Relaxed point defects in HoTa3O9 (P21/m)

Each is one defect in a periodic cell, named by the atoms that it adds and removes. Nearby atoms may have rearranged, and its site needn't be the most stable one. Unless it was free, the lattice is the bulk crystal's, which may come from another functional.

One interstitial H atom (HHo8O72Ta24, charge +1), loosely relaxed in r2SCAN:
105
Lattice="-0.3562 7.4311 8.2085 0.3562 7.4311 -8.2085 -10.4634 7.4311 0.0027" pbc="T T T"
O -8.453 14.415 -7.232
O -0.483 7.931 -6.45
O -5.724 10.656 -6.433
Ta -2.222 7.374 -5.733
Ta -7.458 11.21 -5.721
Ta -2.222 11.203 -5.733
Ta -7.453 14.805 -5.726
O -2.786 9.288 -5.642
O -6.737 13.005 -5.36
Ho -4.863 9.288 -4.644
Ho -10.087 16.72 -4.627
O -3.687 7.104 -4.37
O -8.935 11.473 -4.378
O -3.687 11.473 -4.37
O -8.931 14.535 -4.373
O -1.178 7.754 -3.842
O -6.417 10.817 -3.835
O -1.178 10.823 -3.841
O -6.417 15.19 -3.835
Ho -0.024 5.571 -3.582
Ho -5.252 13 -3.57
O -8.619 9.289 -2.851
O -3.369 9.289 -2.85
O -8.613 16.72 -2.839
O -2.082 5.576 -2.551
O -7.321 13.002 -2.566
O -2.082 13.002 -2.551
Ta -2.651 7.492 -2.492
Ta -7.889 11.086 -2.487
Ta -2.651 11.086 -2.491
Ta -7.894 14.909 -2.493
O -4.383 6.945 -1.778
O -9.63 11.639 -1.767
O -4.383 11.633 -1.778
O -9.63 14.364 -1.762
O -4.401 14.377 -1.783
O -9.63 19.078 -1.762
O -1.66 3.275 -0.974
O -6.908 7.863 -0.974
O -1.623 7.916 -0.994
O -6.908 10.714 -0.974
O -1.623 10.662 -0.993
O -6.943 15.308 -0.957
O -6.943 18.132 -0.957
O -9.856 9.289 -0.194
O -4.686 9.289 -0.186
O -9.722 16.72 -0.156
O -4.701 16.72 -0.198
H -8.749 16.72 -0.113
Ta -0.058 7.312 0.011
Ta -5.234 7.432 -0.004
Ta -10.449 7.476 -0.006
Ta -10.448 11.101 -0.006
Ta -5.234 11.146 -0.004
Ta -0.058 11.266 0.012
Ta -5.246 14.862 -0.006
Ta -5.246 18.577 -0.006
O -0.592 5.549 0.19
O -5.789 5.573 0.168
O -5.789 13.004 0.168
O -0.592 13.029 0.191
O -3.575 4.137 0.971
O -3.558 7 0.964
O -8.81 11.593 0.978
O -3.559 11.578 0.965
O -8.811 14.444 0.967
O -3.575 14.44 0.97
O -8.812 18.996 0.968
O -0.847 7.926 1.747
O -0.847 10.65 1.747
O -0.84 3.215 1.758
O -6.072 7.919 1.776
O -6.073 10.657 1.777
O -6.08 15.351 1.775
Ta -2.591 7.372 2.486
Ta -7.809 11.203 2.483
Ta -2.59 11.205 2.487
Ta -7.815 14.798 2.486
O -8.382 9.289 2.559
O -3.146 9.289 2.566
O -8.379 16.72 2.551
O -1.854 5.574 2.836
O -7.093 13.004 2.849
O -1.854 13.003 2.836
Ho -5.221 9.288 3.573
Ho -10.446 16.719 3.567
O -4.053 7.097 3.833
O -9.287 11.474 3.835
O -4.053 11.48 3.833
O -9.291 14.535 3.831
O -1.54 7.756 4.37
O -6.773 10.819 4.374
O -1.54 10.821 4.37
O -6.774 15.192 4.373
Ho -0.381 5.576 4.626
Ho -5.608 13.009 4.639
O -3.726 9.289 5.356
O -7.677 13.007 5.643
Ta -3.014 7.489 5.725
Ta -8.251 11.101 5.715
Ta -3.014 11.089 5.726
Ta -8.245 14.923 5.721
O -4.756 11.632 6.426
O -9.987 14.371 6.441
O -2.017 7.872 7.234

One interstitial H atom (HHo8O72Ta24, atomic moments summing to 0.7 μB), loosely relaxed in r2SCAN:
105
Lattice="-0.3562 7.4311 8.2085 0.3562 7.4311 -8.2085 -10.4634 7.4311 0.0027" pbc="T T T"
Ta -4.873 11.145 -8.191
O -8.453 14.442 -7.233
O -0.497 7.922 -6.432
O -5.716 10.657 -6.423
Ta -2.235 7.374 -5.726
Ta -7.466 11.189 -5.723
Ta -2.224 11.201 -5.709
Ta -7.466 14.818 -5.723
O -2.802 9.287 -5.64
O -6.762 13.004 -5.362
Ho -4.883 9.279 -4.644
Ho -10.093 16.72 -4.636
O -3.706 7.103 -4.371
O -8.945 11.462 -4.381
O -3.708 11.48 -4.374
O -8.945 14.545 -4.381
O -1.19 7.761 -3.833
O -6.426 10.819 -3.83
O -1.194 10.817 -3.83
O -6.426 15.188 -3.83
Ho -0.033 5.572 -3.576
Ho -5.273 13.004 -3.57
O -3.394 9.288 -2.854
O -8.621 9.285 -2.842
O -8.621 16.722 -2.842
O -2.104 5.572 -2.57
O -7.347 13.004 -2.568
O -2.105 13.004 -2.562
Ta -2.668 7.494 -2.494
Ta -7.904 11.086 -2.485
Ta -2.687 11.091 -2.478
Ta -7.904 14.921 -2.485
O -4.398 6.947 -1.77
O -9.651 11.632 -1.791
O -4.413 11.636 -1.776
O -9.651 14.376 -1.791
O -4.414 14.372 -1.776
O -9.638 19.07 -1.769
O -1.692 3.284 -0.969
O -6.909 7.859 -0.954
O -1.692 7.861 -0.969
O -6.91 10.708 -0.983
O -1.691 10.717 -0.971
O -6.911 15.299 -0.983
O -6.909 18.149 -0.954
O -9.929 9.278 -0.196
O -4.69 9.289 -0.179
O -9.928 16.728 -0.195
O -4.69 16.718 -0.179
Ta -0.023 3.695 -0.019
Ta -5.229 7.432 0.017
Ta -0.023 7.45 -0.018
Ta -5.262 11.141 0.021
Ta -0.021 11.149 0
Ta -5.262 14.867 0.021
Ta -0.021 14.858 0
O -5.779 5.573 0.181
O -0.496 5.572 0.215
O -5.802 13.003 0.17
O -0.569 13.003 0.185
O -8.755 11.489 0.901
O -8.755 14.518 0.901
O -3.56 4.145 0.981
O -3.559 7 0.98
O -3.577 11.575 0.974
O -3.577 14.431 0.973
O -8.81 18.996 0.977
O -0.84 3.225 1.777
O -6.072 7.918 1.786
O -0.839 7.918 1.777
O -6.096 10.66 1.778
O -0.853 10.653 1.776
O -6.095 15.346 1.779
H -9.022 13.003 2.085
Ta -2.58 7.375 2.5
Ta -2.591 11.201 2.483
Ta -7.834 11.264 2.508
Ta -7.834 14.743 2.508
O -8.369 9.311 2.58
O -3.159 9.288 2.569
O -8.369 16.696 2.58
O -1.871 13.003 2.85
O -1.86 5.572 2.854
O -6.929 13.004 2.865
Ho -5.24 9.297 3.565
Ho -10.449 16.717 3.572
O -4.064 7.096 3.834
O -4.062 11.472 3.838
O -9.302 11.473 3.852
O -9.302 14.534 3.852
O -1.55 7.759 4.379
O -6.791 10.819 4.386
O -1.546 10.815 4.376
O -6.79 15.189 4.386
Ho -0.401 5.573 4.664
Ho -5.593 13.004 4.682
O -3.75 9.288 5.355
Ta -3.043 7.485 5.731
Ta -8.25 11.086 5.748
Ta -3.025 11.082 5.715
O -7.691 13.004 5.652
Ta -8.249 14.922 5.748
O -4.754 11.63 6.439
O -9.994 14.369 6.44
O -2.048 7.859 7.238

One interstitial H atom (HHo16O144Ta48, charge -1), relaxed in r2SCAN:
209
Lattice="0 14.8623 0 -10.1072 7.4311 -8.2058 -10.8197 7.4311 8.2112" pbc="T T T"
Ta -10.103 18.586 -8.198
Ta -10.103 22.286 -8.198
O -10.918 10.663 -6.426
O -10.918 15.347 -6.426
O -10.93 18.084 -6.419
O -10.93 22.787 -6.419
H -8.458 13.005 -5.853
Ta -7.461 7.42 -5.711
Ta -12.657 11.202 -5.713
Ta -7.502 11.4 -5.696
Ta -7.502 14.609 -5.696
Ta -12.657 14.807 -5.713
Ta -12.66 18.631 -5.695
Ta -7.461 18.589 -5.71
Ta -12.66 22.239 -5.696
O -7.997 9.327 -5.609
O -13.238 16.716 -5.629
O -7.997 16.682 -5.609
O -13.238 24.154 -5.629
O -6.77 5.573 -5.352
O -11.943 13.004 -5.342
O -11.943 20.435 -5.341
Ho -10.052 9.291 -4.622
Ho -10.052 16.718 -4.622
O -8.928 7.118 -4.355
O -14.146 11.478 -4.37
O -14.146 14.53 -4.37
O -14.151 18.907 -4.363
O -8.928 18.892 -4.355
O -14.151 21.963 -4.363
O -8.949 11.437 -4.313
O -8.949 14.572 -4.313
O -6.405 7.764 -3.814
O -11.637 10.819 -3.818
O -6.427 10.847 -3.819
O -11.636 15.189 -3.818
O -6.427 15.163 -3.819
O -11.638 18.249 -3.817
O -6.405 18.246 -3.814
O -11.638 22.622 -3.817
Ho -5.263 5.573 -3.598
Ho -15.703 13.005 -3.559
Ho -10.485 13.004 -3.531
Ho -5.196 13.004 -3.497
Ho -15.7 20.436 -3.536
Ho -10.474 20.435 -3.55
O -8.6 9.284 -2.804
O -13.834 16.718 -2.843
O -8.6 16.726 -2.804
O -13.834 24.152 -2.843
O -7.328 13.005 -2.551
O -7.311 5.573 -2.549
Ta -7.876 7.487 -2.464
Ta -13.119 11.085 -2.475
Ta -7.875 11.082 -2.454
O -12.547 13.004 -2.549
Ta -13.119 14.923 -2.475
Ta -7.875 14.927 -2.453
Ta -13.13 18.526 -2.458
Ta -7.877 18.522 -2.465
O -12.537 20.435 -2.55
Ta -13.13 22.345 -2.458
O -4.393 4.209 -1.769
O -9.617 6.938 -1.758
O -4.394 6.938 -1.769
O -14.857 11.635 -1.773
O -4.374 11.624 -1.752
O -14.857 14.374 -1.773
O -4.374 14.384 -1.752
O -14.85 19.067 -1.769
O -9.617 19.071 -1.758
O -14.85 21.805 -1.769
O -9.621 11.637 -1.75
O -9.621 14.372 -1.75
O -1.666 3.301 -0.976
O -1.666 7.845 -0.976
O -6.891 7.86 -0.953
O -12.13 10.714 -0.964
O -1.679 10.72 -0.96
O -17.368 15.29 -0.964
O -12.13 15.295 -0.964
O -1.679 15.289 -0.96
O -17.338 18.125 -1.01
O -12.13 18.145 -0.955
O -6.89 18.149 -0.953
O -17.339 22.747 -1.009
O -12.13 22.727 -0.954
O -17.368 25.582 -0.964
O -6.882 10.713 -0.948
O -6.882 15.296 -0.947
O -9.911 9.289 -0.159
O -4.662 9.286 -0.163
O -20.411 16.697 -0.23
O -15.141 16.719 -0.171
O -9.911 16.72 -0.158
O -4.662 16.724 -0.163
O -20.412 24.175 -0.23
O -15.141 24.153 -0.171
Ta -5.214 3.719 0.01
Ta -10.462 7.431 0.011
Ta -5.214 7.428 0.01
Ta -10.465 11.147 0.016
Ta -5.206 11.145 0.023
Ta -15.696 14.867 0.012
Ta -10.465 14.862 0.016
Ta -5.206 14.864 0.023
Ta -20.893 18.567 0
Ta -10.462 18.578 0.011
Ta -20.892 22.304 0
Ta -15.696 26.005 0.012
Ta -15.732 18.568 0.054
O -16.26 20.436 0.139
Ta -15.732 22.305 0.054
O -5.767 5.574 0.205
O -0.474 5.574 0.217
O -16.236 13.005 0.184
O -11.015 13.005 0.203
O -5.761 13.005 0.194
O -0.573 13.005 0.177
O -11.01 20.436 0.201
O -19.166 22.036 0.85
O -19.166 18.836 0.85
O -3.543 4.148 0.986
O -8.787 7 0.983
O -3.543 6.998 0.985
O -14.019 11.579 0.974
O -8.787 11.579 0.979
O -3.545 11.578 0.999
O -19.258 14.443 0.986
O -14.019 14.43 0.973
O -8.787 14.43 0.979
O -3.545 14.431 0.999
O -14.029 19.013 0.979
O -8.787 19.01 0.983
O -14.029 21.858 0.979
O -19.258 26.428 0.987
O -6.057 7.92 1.789
O -11.304 10.655 1.791
O -6.056 10.653 1.791
O -16.525 15.351 1.79
O -11.304 15.354 1.791
O -6.055 15.356 1.791
O -16.566 18.115 1.773
O -11.301 18.09 1.791
O -6.058 18.09 1.789
O -16.566 22.757 1.773
O -11.301 22.782 1.791
O -16.525 25.521 1.79
Ta -7.799 7.375 2.491
Ta -13.05 11.202 2.494
Ta -7.797 11.207 2.487
Ta -13.05 14.807 2.494
Ta -7.797 14.804 2.487
Ta -13.046 18.636 2.486
Ta -7.798 18.635 2.491
Ta -13.046 22.235 2.486
O -8.369 9.289 2.568
O -13.621 16.724 2.568
O -8.369 16.721 2.568
O -13.621 24.147 2.569
O -17.189 20.436 2.846
O -7.077 5.574 2.858
O -12.325 13.004 2.852
O -7.076 13.005 2.855
O -12.322 20.435 2.86
Ho -10.445 9.29 3.569
Ho -5.203 9.288 3.578
Ho -10.445 16.719 3.569
Ho -5.203 16.721 3.578
Ho -15.717 16.758 3.552
Ho -15.717 24.114 3.552
O -9.278 7.1 3.834
O -14.52 11.479 3.832
O -9.281 11.477 3.823
O -14.52 14.529 3.832
O -9.281 14.534 3.823
O -14.508 18.9 3.845
O -9.278 18.911 3.834
O -14.507 21.97 3.844
O -6.762 7.762 4.384
O -12.003 10.814 4.379
O -6.766 10.816 4.372
O -12.002 15.194 4.379
O -6.766 15.194 4.372
O -11.989 18.244 4.385
O -6.762 18.248 4.384
O -11.989 22.626 4.385
Ho -10.841 13.005 4.636
Ho -10.836 20.436 4.643
O -8.964 9.286 5.353
O -14.204 16.718 5.357
O -8.964 16.724 5.353
O -14.204 24.153 5.357
O -7.669 5.574 5.644
O -12.909 13.004 5.637
O -7.677 13.005 5.641
O -12.915 20.435 5.639
Ta -8.244 7.488 5.731
Ta -13.479 11.089 5.73
Ta -8.243 11.089 5.716
Ta -13.478 14.92 5.73
Ta -8.243 14.921 5.716
Ta -13.461 18.506 5.731
Ta -8.244 18.522 5.73
Ta -13.461 22.365 5.731
O -9.979 6.931 6.433
O -9.987 11.636 6.41
O -9.987 14.373 6.41
O -9.979 19.078 6.434

One interstitial H atom (HHo8O72Ta24, charge +1), loosely relaxed in HSE06:
105
Lattice="-0.3562 7.4311 8.2085 0.3562 7.4311 -8.2085 -10.4634 7.4311 0.0027" pbc="T T T"
O -8.464 14.435 -7.216
O -0.496 7.925 -6.458
O -5.736 10.664 -6.44
Ta -2.22 7.378 -5.726
Ta -7.457 11.208 -5.714
Ta -2.22 11.2 -5.725
Ta -7.454 14.809 -5.717
O -2.783 9.289 -5.626
O -6.755 13.006 -5.361
Ho -4.857 9.289 -4.645
Ho -10.082 16.72 -4.626
O -3.686 7.111 -4.363
O -8.934 11.466 -4.37
O -3.686 11.466 -4.363
O -8.932 14.542 -4.364
O -1.178 7.748 -3.85
O -6.418 10.824 -3.845
O -1.178 10.829 -3.85
O -6.418 15.183 -3.842
Ho -0.029 5.57 -3.584
Ho -5.256 13.001 -3.57
O -8.602 9.288 -2.851
O -3.352 9.288 -2.85
O -8.598 16.719 -2.838
O -2.083 5.576 -2.568
O -7.324 13.001 -2.583
O -2.083 13.001 -2.569
Ta -2.652 7.488 -2.499
Ta -7.889 11.089 -2.495
Ta -2.652 11.089 -2.499
Ta -7.895 14.905 -2.499
O -4.37 6.952 -1.772
O -9.617 11.631 -1.758
O -4.37 11.625 -1.772
O -9.616 14.365 -1.755
O -4.385 14.384 -1.777
O -9.616 19.075 -1.755
O -1.649 3.293 -0.991
O -6.898 7.841 -0.991
O -1.616 7.896 -1.009
O -6.897 10.735 -0.991
O -1.617 10.682 -1.008
O -6.928 15.283 -0.975
O -6.927 18.155 -0.976
O -9.877 9.289 -0.19
O -4.71 9.289 -0.18
O -9.74 16.72 -0.161
O -4.722 16.72 -0.19
H -8.782 16.72 -0.095
Ta -0.057 7.313 0.01
Ta -5.235 7.432 -0.004
Ta -10.449 7.476 -0.006
Ta -10.449 11.102 -0.006
Ta -5.235 11.146 -0.003
Ta -0.058 11.264 0.01
Ta -5.242 14.862 -0.006
O -5.764 5.573 0.164
O -0.576 5.552 0.187
O -5.764 13.004 0.164
O -0.576 13.026 0.187
O -3.581 4.118 0.986
O -3.568 7.021 0.98
O -8.821 11.575 0.994
O -3.569 11.557 0.982
O -8.821 14.465 0.983
O -3.581 14.461 0.985
O -8.821 18.976 0.983
O -0.86 7.919 1.74
O -0.86 10.658 1.74
O -0.852 3.221 1.751
O -6.087 7.912 1.771
O -6.088 10.665 1.771
O -6.092 15.344 1.769
Ta -2.589 7.376 2.493
Ta -7.81 11.2 2.491
Ta -2.589 11.202 2.493
Ta -7.813 14.802 2.494
O -8.381 9.289 2.575
O -3.143 9.289 2.583
O -8.377 16.72 2.567
O -1.869 5.574 2.836
O -7.111 13.003 2.848
O -1.869 13.004 2.836
Ho -5.216 9.288 3.574
Ho -10.441 16.72 3.568
O -4.052 7.104 3.841
O -9.288 11.466 3.844
O -4.052 11.473 3.842
O -9.29 14.543 3.838
O -1.539 7.749 4.36
O -6.775 10.826 4.366
O -1.54 10.829 4.36
O -6.774 15.185 4.364
Ho -0.385 5.577 4.624
Ho -5.612 13.008 4.639
O -3.709 9.288 5.357
O -7.68 13.007 5.625
Ta -3.013 7.485 5.717
Ta -8.251 11.103 5.709
Ta -3.013 11.092 5.717
Ta -8.245 14.92 5.713
O -4.741 11.625 6.431
O -9.973 14.378 6.45
O -2.006 7.852 7.218
Ta -5.598 11.147 8.203

One interstitial H atom (HHo8O72Ta24, atomic moments summing to 0.8 μB), loosely relaxed in HSE06:
105
Lattice="-0.3562 7.4311 8.2085 0.3562 7.4311 -8.2085 -10.4634 7.4311 0.0027" pbc="T T T"
O -8.454 14.439 -7.212
O -0.494 7.924 -6.449
O -5.735 10.663 -6.441
Ta -2.219 7.378 -5.732
Ta -7.453 11.204 -5.713
Ta -2.22 11.195 -5.725
Ta -7.447 14.811 -5.719
O -2.787 9.288 -5.63
O -6.749 13.003 -5.361
Ho -4.855 9.289 -4.647
Ho -10.085 16.718 -4.639
O -3.692 7.108 -4.377
O -8.933 11.468 -4.368
O -3.687 11.467 -4.364
O -8.929 14.537 -4.361
O -1.18 7.75 -3.851
O -1.18 10.825 -3.852
O -6.421 10.823 -3.847
O -6.416 15.183 -3.839
Ho -0.029 5.571 -3.574
Ho -5.255 12.999 -3.566
O -8.597 9.288 -2.856
O -3.359 9.291 -2.851
O -8.594 16.719 -2.844
O -2.085 5.577 -2.573
O -7.321 13.002 -2.582
O -2.078 12.994 -2.569
Ta -2.653 7.483 -2.505
Ta -7.897 11.093 -2.489
Ta -2.65 11.085 -2.496
Ta -7.898 14.905 -2.497
O -4.386 6.954 -1.779
O -9.617 11.641 -1.772
O -4.369 11.624 -1.771
O -9.619 14.373 -1.763
O -4.393 14.378 -1.778
O -9.613 19.078 -1.761
O -1.672 3.313 -1
O -6.902 7.84 -0.984
O -1.645 7.855 -1.001
O -6.891 10.733 -0.997
O -1.61 10.672 -1.015
O -6.923 15.28 -0.976
O -6.93 18.156 -0.97
O -9.909 9.281 -0.222
O -4.706 9.287 -0.182
O -9.739 16.731 -0.168
O -4.722 16.72 -0.189
Ta -0.002 3.705 -0.004
Ta -0.048 7.342 0.014
Ta -5.229 7.435 -0.01
Ta -10.436 7.503 -0.009
Ta -5.237 11.148 0.001
Ta -0.054 11.286 0.01
Ta -5.24 14.867 -0.005
H -8.782 16.737 -0.003
O -5.763 5.573 0.169
O -0.532 5.564 0.216
O -5.761 13.003 0.169
O -0.59 13.026 0.176
O -3.582 4.119 0.988
O -3.569 7.019 0.982
O -8.79 11.544 0.993
O -3.561 11.553 0.971
O -8.802 14.47 0.994
O -3.576 14.458 0.978
O -8.819 18.981 0.987
O -0.858 10.664 1.742
O -0.853 3.218 1.762
O -6.08 7.911 1.771
O -0.858 7.931 1.751
O -6.07 10.663 1.772
O -6.081 15.346 1.769
Ta -2.587 7.375 2.494
Ta -7.805 11.194 2.488
Ta -2.589 11.198 2.489
Ta -7.806 14.802 2.495
O -8.385 9.281 2.576
O -3.144 9.287 2.58
O -8.385 16.726 2.558
O -1.869 5.574 2.836
O -7.103 13.003 2.839
O -1.875 13.003 2.839
Ho -5.215 9.286 3.571
Ho -10.445 16.72 3.562
O -4.054 7.098 3.833
O -9.283 11.467 3.845
O -4.057 11.474 3.826
O -9.287 14.543 3.84
O -1.541 7.746 4.359
O -6.768 10.819 4.378
O -1.541 10.826 4.354
O -6.77 15.189 4.37
Ho -0.381 5.576 4.634
Ho -5.611 13.005 4.637
O -3.717 9.281 5.359
O -7.676 13.006 5.622
Ta -3.016 7.481 5.72
Ta -8.248 11.1 5.711
Ta -3.017 11.092 5.712
Ta -8.244 14.916 5.718
O -4.757 11.622 6.428
O -9.97 14.373 6.44
O -2.021 7.844 7.211
Ta -5.596 11.153 8.198

One interstitial H atom (HHo8O72Ta24, charge -1), loosely relaxed in HSE06:
105
Lattice="-0.3562 7.4311 8.2085 0.3562 7.4311 -8.2085 -10.4634 7.4311 0.0027" pbc="T T T"
Ta -4.869 11.141 -8.188
O -8.479 14.472 -7.222
O -0.516 7.918 -6.437
O -5.731 10.664 -6.434
Ta -2.238 7.378 -5.716
Ta -7.482 11.153 -5.721
Ta -2.22 11.192 -5.699
Ta -7.482 14.854 -5.721
O -2.811 9.285 -5.63
O -6.809 13.004 -5.373
Ho -4.908 9.25 -4.666
Ho -10.069 16.729 -4.639
O -3.704 7.112 -4.362
O -8.95 11.451 -4.372
O -3.712 11.475 -4.378
O -8.95 14.556 -4.372
O -1.188 7.757 -3.843
O -6.429 10.821 -3.847
O -1.204 10.823 -3.845
O -6.429 15.186 -3.847
Ho -0.038 5.573 -3.571
Ho -5.288 13.003 -3.592
O -3.385 9.283 -2.864
O -8.605 9.288 -2.824
O -8.605 16.718 -2.824
O -2.111 5.572 -2.593
O -7.343 13.003 -2.588
O -2.113 13.003 -2.591
Ta -2.653 7.498 -2.49
Ta -7.9 11.092 -2.497
Ta -2.713 11.098 -2.487
Ta -7.899 14.915 -2.497
O -4.374 6.96 -1.755
O -9.631 11.634 -1.789
O -4.41 11.629 -1.78
O -9.63 14.373 -1.788
O -4.41 14.378 -1.78
O -9.63 19.071 -1.759
O -1.663 3.316 -0.988
O -6.895 7.833 -0.972
O -1.663 7.827 -0.988
O -6.886 10.717 -1.02
O -1.704 10.75 -0.991
O -6.887 15.289 -1.019
O -6.895 18.173 -0.973
O -10 9.264 -0.227
O -4.708 9.291 -0.17
O -10 16.743 -0.227
O -4.709 16.716 -0.17
Ta -5.225 7.436 0.021
Ta -10.441 11.136 0.004
Ta -0.036 11.151 -0.005
Ta -10.44 14.871 0.005
Ta -0.036 14.856 -0.005
Ta -5.285 11.138 0.051
O -5.787 13.004 0.139
Ta -5.285 14.87 0.052
O -5.747 5.573 0.17
O -0.47 5.572 0.215
O -0.579 13.003 0.176
O -8.728 11.386 0.864
O -8.728 14.622 0.865
O -3.567 4.123 0.998
O -3.566 7.024 0.997
O -3.59 11.56 0.992
O -3.589 14.449 0.991
O -8.835 18.968 0.987
O -0.844 3.238 1.774
O -6.087 7.913 1.775
O -0.844 7.907 1.774
O -6.127 10.689 1.763
O -0.872 10.658 1.771
O -6.126 15.318 1.764
H -8.825 13.003 2.35
Ta -2.576 7.384 2.51
Ta -2.594 11.198 2.492
Ta -7.871 11.4 2.519
Ta -7.871 14.608 2.521
O -8.366 9.327 2.604
O -3.168 9.291 2.579
O -8.367 16.681 2.603
O -1.879 5.573 2.849
O -6.743 13.003 2.85
O -1.888 13.004 2.851
Ho -5.264 9.325 3.542
Ho -10.425 16.709 3.569
O -4.069 7.1 3.83
O -4.06 11.463 3.846
O -9.325 11.439 3.889
O -9.326 14.568 3.889
O -1.561 7.754 4.364
O -6.808 10.849 4.373
O -1.545 10.82 4.365
O -6.808 15.157 4.374
Ho -0.419 5.573 4.668
Ho -5.566 13.003 4.715
O -3.741 9.291 5.345
O -7.704 13.003 5.625
Ta -3.069 7.476 5.722
Ta -8.256 11.087 5.741
Ta -3.009 11.076 5.718
Ta -8.256 14.92 5.742
O -9.986 14.367 6.45
O -4.73 11.615 6.454
O -2.061 7.824 7.218

One interstitial Ag atom (AgHo8O72Ta24, charge +1), loosely relaxed in r2SCAN:
105
Lattice="-0.3562 7.4311 8.2085 0.3562 7.4311 -8.2085 -10.4634 7.4311 0.0027" pbc="T T T"
Ta -4.859 11.138 -8.192
O -8.466 14.421 -7.175
O -0.482 7.913 -6.398
O -5.7 10.644 -6.414
Ta -2.22 7.369 -5.699
Ta -7.429 11.187 -5.721
Ta -2.219 11.206 -5.699
Ta -7.442 14.759 -5.659
O -2.774 9.288 -5.611
O -6.712 12.986 -5.332
Ho -4.839 9.288 -4.605
Ho -10.087 16.719 -4.618
O -8.915 11.477 -4.355
O -3.683 7.104 -4.345
O -3.683 11.471 -4.345
O -8.924 14.526 -4.337
O -1.161 7.759 -3.803
O -6.398 10.818 -3.833
O -1.161 10.817 -3.804
O -6.405 15.191 -3.805
Ho -0.016 5.581 -3.544
Ho -5.231 13 -3.544
O -8.576 9.288 -2.811
O -3.366 9.287 -2.813
O -8.61 16.719 -2.824
O -7.314 13.022 -2.565
O -2.075 5.571 -2.541
Ta -2.623 7.494 -2.463
Ta -7.888 11.123 -2.518
Ta -2.623 11.082 -2.463
O -2.075 13.005 -2.541
Ta -7.879 14.929 -2.449
O -4.394 14.369 -1.761
O -4.354 6.922 -1.746
O -9.616 11.63 -1.735
O -4.353 11.654 -1.746
O -9.617 14.368 -1.74
O -9.617 19.071 -1.74
O -6.816 7.762 -1.033
O -6.813 10.816 -1.035
O -1.695 3.292 -0.943
O -1.653 7.875 -0.944
O -1.652 10.701 -0.945
O -6.895 15.295 -0.939
O -6.895 18.143 -0.939
O -9.889 16.72 -0.151
O -4.665 16.719 -0.165
O -10.01 9.288 -0.145
O -4.719 9.288 -0.13
Ta -0.055 3.763 0.024
Ta -5.139 7.381 0.031
Ta -5.138 11.193 0.03
Ta -0.054 14.814 0.024
Ta -10.446 14.875 0.028
Ta -5.216 14.866 0.017
Ta -10.447 18.565 0.027
O -5.769 5.562 0.227
O -0.583 5.591 0.216
O -5.769 13.013 0.228
O -0.582 12.986 0.216
Ag -7.773 9.291 0.289
O -3.551 4.146 0.993
O -3.5 6.982 0.99
O -8.824 11.587 1.035
O -3.5 11.594 0.99
O -8.781 14.419 0.989
O -3.55 14.429 0.993
O -8.781 19.02 0.989
O -0.838 3.232 1.81
O -6.059 7.888 1.806
O -0.811 7.927 1.813
O -0.811 10.65 1.814
O -6.058 10.688 1.807
O -6.056 15.362 1.795
Ta -2.54 7.378 2.527
Ta -2.54 11.198 2.527
Ta -7.786 14.818 2.488
O -8.356 9.288 2.63
O -3.131 9.288 2.585
Ta -7.8 11.247 2.551
O -8.376 16.719 2.582
O -1.844 5.572 2.883
O -7.068 13.021 2.877
O -1.843 13.004 2.884
Ho -5.208 9.288 3.582
Ho -10.429 16.718 3.607
O -4.038 7.099 3.853
O -9.28 11.482 3.872
O -4.038 11.477 3.852
O -9.271 14.53 3.853
O -1.525 7.762 4.404
O -6.761 10.816 4.404
O -1.525 10.813 4.403
O -6.754 15.189 4.376
Ho -0.372 5.566 4.664
Ho -5.587 13.007 4.664
O -3.73 9.288 5.374
O -7.67 12.985 5.644
Ta -3.018 7.485 5.738
Ta -3.018 11.091 5.737
Ta -8.245 14.884 5.69
Ta -8.236 11.078 5.759
O -4.751 11.638 6.448
O -9.973 14.378 6.473
O -2.052 7.855 7.266
